Relaxed surfaces of W2N3 (Cm)

Miller indices refer to the conventional cell with roughly a = 5.0 Å, b = 8.6 Å, c = 5.4 Å, beta = 108.3°. A slab's termination, or an adsorbate's site, needn't be the most stable one. Unless it was free, the lattice is the bulk crystal's, which may come from another functional.

A (111) slab (18 N and 12 W atoms), relaxed in RPBE with the first 17 atoms held:
30
Lattice="5.02 0 0 1.6348 7.7574 0 0 0 22.4855" pbc="T T F"
N 2.908 5.118 5.958
N 3.418 1.545 6.107
W 2.493 3.249 6.32
W 5.037 2.154 7.15
N 5.792 4.058 7.128
N 0.775 0.185 7.168
W 1.638 5.747 7.194
W 2.488 1.017 8.045
N 5.051 6.897 8.048
N 3.301 3.003 8.124
N 0.799 1.93 9.033
N 2.435 5.818 8.998
W 5.019 0.001 9.116
W 4.155 2.677 9.909
N 3.316 0.838 9.992
N 4.934 4.643 10.045
W 4.148 6.612 9.959
N 2.573 3.618 10.966
W 1.613 5.497 10.973
N 2.482 7.424 10.993
N 5.047 2.439 11.771
W 4.194 4.435 12.044
N 4.917 6.401 11.972
W 1.714 3.332 12.807
W 3.144 7.212 12.766
N 2.481 5.296 12.975
N 2.517 1.439 13.071
W 4.319 1.909 13.489
N 0.291 0.34 13.907
N 5.063 3.725 13.907

A (111) slab (18 N and 12 W atoms), relaxed in RPBE with the first 17 atoms held:
30
Lattice="5.02 0 0 1.6348 7.7574 0 0 0 22.4855" pbc="T T F"
N 0.291 0.343 6.088
N 5.065 3.737 6.089
W 4.321 1.918 6.498
N 2.518 1.449 6.914
N 2.478 5.302 7.034
W 1.715 3.339 7.191
W 3.142 7.211 7.227
W 4.196 4.439 7.952
N 4.919 6.403 8.025
N 5.047 2.443 8.217
N 2.565 3.609 9.032
N 2.489 7.443 8.998
W 1.619 5.509 9.057
N 4.934 4.643 9.94
N 3.316 0.838 9.993
W 4.148 6.612 10.026
W 4.155 2.677 10.077
W 5.009 0.013 10.892
N 0.817 1.921 10.945
N 2.445 5.817 10.991
W 2.488 1.019 11.943
N 3.304 3.006 11.861
N 5.048 6.898 11.945
N 0.775 0.19 12.829
W 5.043 2.16 12.833
W 1.642 5.747 12.794
N 5.795 4.061 12.857
W 2.496 3.252 13.667
N 3.427 1.554 13.883
N 2.909 5.119 14.032

A (111) slab with H added as an adsorbate (1 H, 18 N and 12 W atoms), relaxed in RPBE with the first 17 atoms held:
31
Lattice="5.02 0 0 1.6348 7.7574 0 0 0 22.4855" pbc="T T F"
N 0.291 0.343 6.088
N 5.065 3.737 6.089
W 4.321 1.918 6.498
N 2.518 1.449 6.914
N 2.478 5.302 7.034
W 1.715 3.339 7.191
W 3.142 7.211 7.227
W 4.196 4.439 7.952
N 4.919 6.403 8.025
N 5.047 2.443 8.217
N 2.565 3.609 9.032
N 2.489 7.443 8.998
W 1.619 5.509 9.057
N 4.934 4.643 9.94
N 3.316 0.838 9.993
W 4.148 6.612 10.026
W 4.155 2.677 10.077
W 5.007 0.01 10.888
N 0.826 1.901 10.918
N 2.445 5.823 10.998
W 2.472 1.02 11.928
N 3.28 3.012 11.874
N 5.032 6.91 11.949
N 0.761 0.193 12.846
W 5.048 2.195 12.784
W 1.639 5.808 12.799
N 5.781 4.092 12.864
W 2.475 3.33 13.609
N 3.41 1.472 13.886
N 2.88 5.146 14.068
H 3.389 0.737 14.591

A (111) slab with H added as an adsorbate (1 H, 18 N and 12 W atoms), relaxed in RPBE with the first 17 atoms held:
31
Lattice="5.02 0 0 1.6348 7.7574 0 0 0 22.4855" pbc="T T F"
N 2.908 5.118 5.958
N 3.418 1.545 6.107
W 2.493 3.249 6.32
W 5.037 2.154 7.15
N 5.792 4.058 7.128
N 0.775 0.185 7.168
W 1.638 5.747 7.194
W 2.488 1.017 8.045
N 5.051 6.897 8.048
N 3.301 3.003 8.124
N 0.799 1.93 9.033
N 2.435 5.818 8.998
W 5.019 0.001 9.116
W 4.155 2.677 9.909
N 3.316 0.838 9.992
N 4.934 4.643 10.045
W 4.148 6.612 9.959
N 2.552 3.616 10.962
W 1.61 5.498 10.979
N 2.474 7.427 10.991
N 5.034 2.469 11.814
W 4.175 4.442 12.017
N 4.902 6.396 11.973
W 1.75 3.303 12.802
W 3.126 7.214 12.76
N 2.501 1.379 13.022
N 2.486 5.278 12.992
W 4.271 1.867 13.493
N 0.263 0.332 13.935
N 5.076 3.781 13.929
H 5.009 4.369 14.759

A (11-2) slab (18 N and 12 W atoms), relaxed in RPBE with the first 16 atoms held:
30
Lattice="5.02 0 0 -0.8061 8.8793 0 0 0 21.8788" pbc="T T F"
N 0.964 3.586 5.928
N 0.194 0.09 6.103
W -0.023 2.064 6.57
N 3.429 5.482 6.887
W 4.256 7.361 6.994
W 2.604 3.559 7.081
N 3.34 1.742 7.547
N 0.856 6.594 7.761
W 0.027 4.626 8.039
N 0.93 2.753 8.23
N 3.362 7.78 8.635
W 2.518 5.848 8.903
N 3.333 3.899 9.052
W 2.52 1.954 9.38
N 1.706 0.137 9.523
W 0.045 7.123 9.653
N 0.806 5.169 9.931
N 4.182 1.282 10.305
W 2.547 8.224 10.592
N 3.44 6.339 10.763
N 1.68 2.46 11.15
W 0.83 0.512 11.4
N 0.817 7.466 11.554
W -0.008 5.281 11.74
N 4.186 3.615 11.916
W 3.424 1.724 12.222
N 3.415 8.783 12.394
W 0.848 2.918 12.931
N 1.235 4.814 13.07
N 1.874 1.389 13.424

A (11-2) slab (18 N and 12 W atoms), relaxed in RPBE with the first 16 atoms held:
30
Lattice="5.02 0 0 -0.8061 8.8793 0 0 0 21.8788" pbc="T T F"
N 1.858 1.355 5.983
N 1.246 4.804 6.294
W 0.851 2.909 6.446
N 3.419 8.773 6.994
W 3.429 1.715 7.161
N 4.196 3.612 7.456
W 0.006 5.282 7.625
N 0.826 7.463 7.826
W 0.839 0.509 7.974
N 1.681 2.464 8.23
N 3.463 6.316 8.635
W 2.56 8.211 8.809
N 4.184 1.276 9.068
N 0.812 5.191 9.428
W 0.045 7.123 9.726
N 1.706 0.137 9.856
W 2.529 1.955 9.958
N 3.332 3.941 10.361
W 2.525 5.839 10.528
N 3.35 7.781 10.752
N 0.921 2.728 11.11
W 0.034 4.621 11.355
N 0.855 6.599 11.63
N 3.326 1.741 11.824
W 2.604 3.545 12.291
W 4.256 7.363 12.391
N 3.435 5.482 12.524
W -0.025 2.062 12.781
N 0.199 0.096 13.276
N 0.925 3.62 13.4

A (11-2) slab with H added as an adsorbate (1 H, 18 N and 12 W atoms), relaxed in RPBE with the first 16 atoms held:
31
Lattice="5.02 0 0 -0.8061 8.8793 0 0 0 21.8788" pbc="T T F"
N 0.964 3.586 5.928
N 0.194 0.09 6.103
W -0.023 2.064 6.57
N 3.429 5.482 6.887
W 4.256 7.361 6.994
W 2.604 3.559 7.081
N 3.34 1.742 7.547
N 0.856 6.594 7.761
W 0.027 4.626 8.039
N 0.93 2.753 8.23
N 3.362 7.78 8.635
W 2.518 5.848 8.903
N 3.333 3.899 9.052
W 2.52 1.954 9.38
N 1.706 0.137 9.523
W 0.045 7.123 9.653
N 0.806 5.172 9.931
N 4.169 1.24 10.361
W 2.535 8.2 10.581
N 3.441 6.334 10.757
N 1.642 2.503 11.111
W 0.847 0.527 11.42
N 0.819 7.463 11.568
W 0.036 5.315 11.761
N 4.15 3.667 11.993
W 3.374 1.812 12.166
N 3.371 8.748 12.439
W 0.847 2.94 12.883
N 1.291 4.829 13.073
N 1.754 1.239 13.264
H 3.332 8.199 13.298

A (11-2) slab with H added as an adsorbate (1 H, 18 N and 12 W atoms), relaxed in RPBE with the first 16 atoms held:
31
Lattice="5.02 0 0 -0.8061 8.8793 0 0 0 21.8788" pbc="T T F"
N 1.858 1.355 5.983
N 1.246 4.804 6.294
W 0.851 2.909 6.446
N 3.419 8.773 6.994
W 3.429 1.715 7.161
N 4.196 3.612 7.456
W 0.006 5.282 7.625
N 0.826 7.463 7.826
W 0.839 0.509 7.974
N 1.681 2.464 8.23
N 3.463 6.316 8.635
W 2.56 8.211 8.809
N 4.184 1.276 9.068
N 0.812 5.191 9.428
W 0.045 7.123 9.726
N 1.706 0.137 9.856
W 2.519 1.982 9.944
N 3.335 3.936 10.346
W 2.522 5.838 10.521
N 3.346 7.78 10.748
N 0.92 2.688 11.151
W 0.013 4.623 11.358
N 0.848 6.602 11.634
N 3.273 1.706 11.892
W 2.601 3.549 12.263
W 4.241 7.356 12.386
N 3.43 5.484 12.536
W -0.068 1.981 12.71
N 0.167 0.085 13.304
N 0.832 3.836 13.305
H 0.646 4.379 14.148

A (11-2) slab with H added as an adsorbate (1 H, 18 N and 12 W atoms), relaxed in RPBE with the first 16 atoms held:
31
Lattice="5.02 0 0 -0.8061 8.8793 0 0 0 21.8788" pbc="T T F"
N 0.964 3.586 5.928
N 0.194 0.09 6.103
W -0.023 2.064 6.57
N 3.429 5.482 6.887
W 4.256 7.361 6.994
W 2.604 3.559 7.081
N 3.34 1.742 7.547
N 0.856 6.594 7.761
W 0.027 4.626 8.039
N 0.93 2.753 8.23
N 3.362 7.78 8.635
W 2.518 5.848 8.903
N 3.333 3.899 9.052
W 2.52 1.954 9.38
N 1.706 0.137 9.523
W 0.045 7.123 9.653
N 0.803 5.176 9.943
N 4.186 1.259 10.31
W 2.552 8.214 10.602
N 3.435 6.334 10.756
N 1.654 2.485 11.153
W 0.806 0.515 11.405
N 0.809 7.462 11.57
W 0.02 5.355 11.762
N 4.157 3.674 11.992
W 3.416 1.776 12.145
N 3.387 8.787 12.414
W 0.849 2.991 12.845
N 1.271 4.837 13.09
N 1.759 1.177 13.312
H 1.761 0.492 14.067
